Relaxed surfaces of WTi5Re4 (R-3m)

Miller indices refer to the conventional cell with roughly a = 4.4 Å, c = 27.0 Å. A slab's termination, or an adsorbate's site, needn't be the most stable one. Unless it was free, the lattice is the bulk crystal's, which may come from another functional.

A (1 2 -3 11) slab (36 Re, 45 Ti and 9 W atoms), relaxed in r2SCAN with the first 34 atoms held:
90
Lattice="11.2303 0 0 4.3243 10.8294 0 0 0 25.8062" pbc="T T F"
Re 4.317 8.142 10.869
Ti 5.583 3.152 10.976
Re 11.2 8.981 11.1
Ti 12.521 3.969 11.242
Re 6.936 9.786 11.384
Ti 8.229 4.786 11.507
Re 13.819 10.625 11.615
Ti 3.846 5.639 11.716
W 5.176 0.624 11.863
Ti 10.831 6.438 12.011
Re 0.858 1.451 12.112
Ti 6.448 7.291 12.22
Re 7.741 2.29 12.343
Ti 13.386 8.108 12.485
Re 3.477 3.096 12.627
Ti 9.094 8.925 12.751
Re 10.36 3.935 12.858
Ti 4.711 9.778 12.959
W 6.041 4.763 13.107
Ti 11.695 10.577 13.254
Re 12.953 5.59 13.356
Ti 2.989 0.6 13.463
Re 8.606 6.429 13.587
Ti 9.927 1.417 13.728
Re 4.342 7.235 13.87
Ti 5.634 2.235 13.994
Re 11.225 8.074 14.101
Ti 1.252 3.088 14.203
W 6.906 8.902 14.35
Ti 8.236 3.886 14.498
Re 13.818 9.729 14.599
Ti 3.854 4.739 14.706
Re 9.47 10.568 14.83
Ti 10.791 5.556 14.972
Re 13.085 8.184 7.568
Ti 3.005 2.164 7.692
Ti 9.992 3.009 7.848
Re 8.761 8.775 7.88
Re 4.206 9.498 8.027
Ti 5.535 3.987 8.112
W 11.3 9.912 8.078
Ti 12.538 4.826 8.348
Re 6.821 10.477 8.396
Re 9.4 0.501 8.577
Ti 8.227 5.594 8.585
Ti 3.841 6.658 8.789
Re 5.233 1.513 8.867
Ti 10.857 7.378 8.975
Re 12.091 2.271 9.071
Ti 6.444 8.168 9.223
W 7.764 3.03 9.256
Re 3.43 3.965 9.533
Ti 13.395 9.036 9.719
Re 10.352 4.762 9.787
Ti 9.084 9.931 9.851
Re 6.046 5.609 10.036
Ti 4.741 10.671 10.117
Ti 7.345 0.629 10.281
Re 12.954 6.474 10.274
Ti 2.975 1.489 10.51
W 8.648 7.335 10.456
Ti 9.946 2.302 10.75
Re 0.858 0.589 15.118
Ti 6.49 6.374 15.215
Re 7.768 1.375 15.418
Ti 13.367 7.206 15.425
Ti 9.09 8.009 15.629
W 3.437 2.2 15.675
Re 10.355 3.051 15.919
Ti 4.74 8.958 15.905
Ti 11.629 9.651 16.029
Re 6.032 3.887 16.184
Re 12.942 4.727 16.435
Ti 7.33 10.459 16.495
Re 8.659 5.527 16.623
Ti 9.884 0.467 16.677
Ti 5.643 1.204 16.936
W 4.332 6.426 16.903
Ti 1.229 2.213 17.085
Re 11.171 7.273 17.165
Re 7.019 8.034 17.294
Ti 8.181 2.954 17.364
Ti 3.9 3.804 17.601
Re 13.697 8.838 17.551
Re 9.666 9.266 17.72
Ti 10.736 4.788 17.848
Ti 6.594 5.614 18.088
Re 11.953 10.689 18.119
Ti 13.373 6.41 18.349
W 4.756 8.227 18.501
